Relaxed structures from a DFT study of these cases:
- bulk wurtzite Al0.75Sc0.25N; ordered alloy with zigzag chains of the rarer cation, stress-free
- bulk rock-salt ZrN; stress-free
- a shorted capacitor of wurtzite Al0.75Sc0.25N (0001) between Zr-ended ZrN(111) electrodes; 8 cation planes thick, ordered alloy with zigzag chains of the rarer cation, rock-salt ZrN strained to fit the film, abrupt single-domain model

They can include metastable forms, forms that only their symmetry keeps from distorting, and reference structures, such as a clean host or a free molecule. Many lattices were held, and may come from another functional. Learned potentials proposed many of the starting structures, and made any amorphous part.

A periodic stack of film and electrode (24 Al, 44 N, 8 Sc and 16 Zr atoms), relaxed in r2SCAN+rVV10 with its third lattice vector free:
92
Lattice="6.4267 0 0 -3.2458 5.5843 0 -1.5738 0.9633 30.3454" pbc="T T T"
N 1.616 2.933 1.746
N 0.104 5.535 1.746
N -1.605 2.802 1.795
N -3.286 5.561 2.093
Sc 1.699 0.986 2.448
Al 4.807 0.956 2.437
Al 0.014 3.743 2.374
Al 3.21 3.703 2.437
N 4.682 1.009 4.3
N 3.192 3.571 4.3
N -0.022 3.724 4.296
N 1.69 0.983 4.534
Al -1.634 2.788 4.922
Sc -3.303 5.553 4.876
Al 1.589 2.824 4.956
Al -0.005 5.57 4.956
N -1.61 2.803 6.829
N 1.588 2.942 6.817
N 0.094 5.513 6.818
N -3.326 5.541 6.987
Sc 1.655 0.965 7.396
Al -0.004 3.736 7.443
Al 4.801 0.946 7.45
Al 3.195 3.709 7.45
N 4.699 1.006 9.321
N 3.195 3.591 9.32
N -0.027 3.724 9.348
N 1.683 0.983 9.497
Al -1.637 2.788 9.94
Sc -3.293 5.561 9.925
Al 1.593 2.815 9.961
Al -0.015 5.581 9.96
N -1.612 2.804 11.846
N 1.593 2.929 11.833
N 0.083 5.526 11.833
N -3.316 5.548 12.023
Al -0.005 3.738 12.441
Sc 1.657 0.968 12.473
Al 4.8 0.952 12.466
Al 3.198 3.707 12.466
N 4.693 1.009 14.33
N 3.196 3.585 14.33
N -0.028 3.724 14.351
N 1.668 0.974 14.598
Al -1.637 2.789 14.964
Al 1.591 2.837 14.976
Sc -3.33 5.54 14.985
Al 0.002 5.569 14.977
N 1.616 2.974 16.838
N 0.133 5.523 16.839
N -1.597 2.812 16.874
N -3.313 5.551 17.077
Sc 1.684 0.984 17.309
Al 4.815 0.96 17.535
Al 0.018 3.749 17.494
Al 3.214 3.716 17.534
Zr -1.601 2.809 19.911
Zr -3.23 5.598 19.877
Zr 1.611 2.819 19.968
Zr -0.002 5.596 19.968
N 1.619 0.946 21.266
N 4.848 0.954 21.282
N -0.003 3.738 21.274
N 3.221 3.751 21.278
Zr 0.019 1.878 22.554
Zr 3.231 1.882 22.559
Zr -1.606 4.673 22.558
Zr 1.612 4.672 22.56
N -1.595 2.816 23.911
N 1.622 2.816 23.91
N -3.214 5.613 23.909
N 0 5.611 23.909
Zr 1.633 0.962 25.232
Zr 4.846 0.963 25.224
Zr 0.01 3.755 25.232
Zr 3.223 3.756 25.224
N 0.018 1.885 26.573
N 3.248 1.887 26.561
N -1.597 4.685 26.579
N 1.616 4.695 26.563
Zr -1.584 2.825 27.903
Zr 1.634 2.822 27.908
Zr -3.204 5.613 27.903
Zr 0.009 5.613 27.896
N 3.158 1.965 29.522
N 1.641 4.577 29.525
N 0.124 1.947 29.606
N -1.598 4.681 29.599
Al 1.666 0.963 30.218
Al 0.032 3.775 30.217
Al 3.231 3.754 30.239
Sc 1.58 6.531 30.325
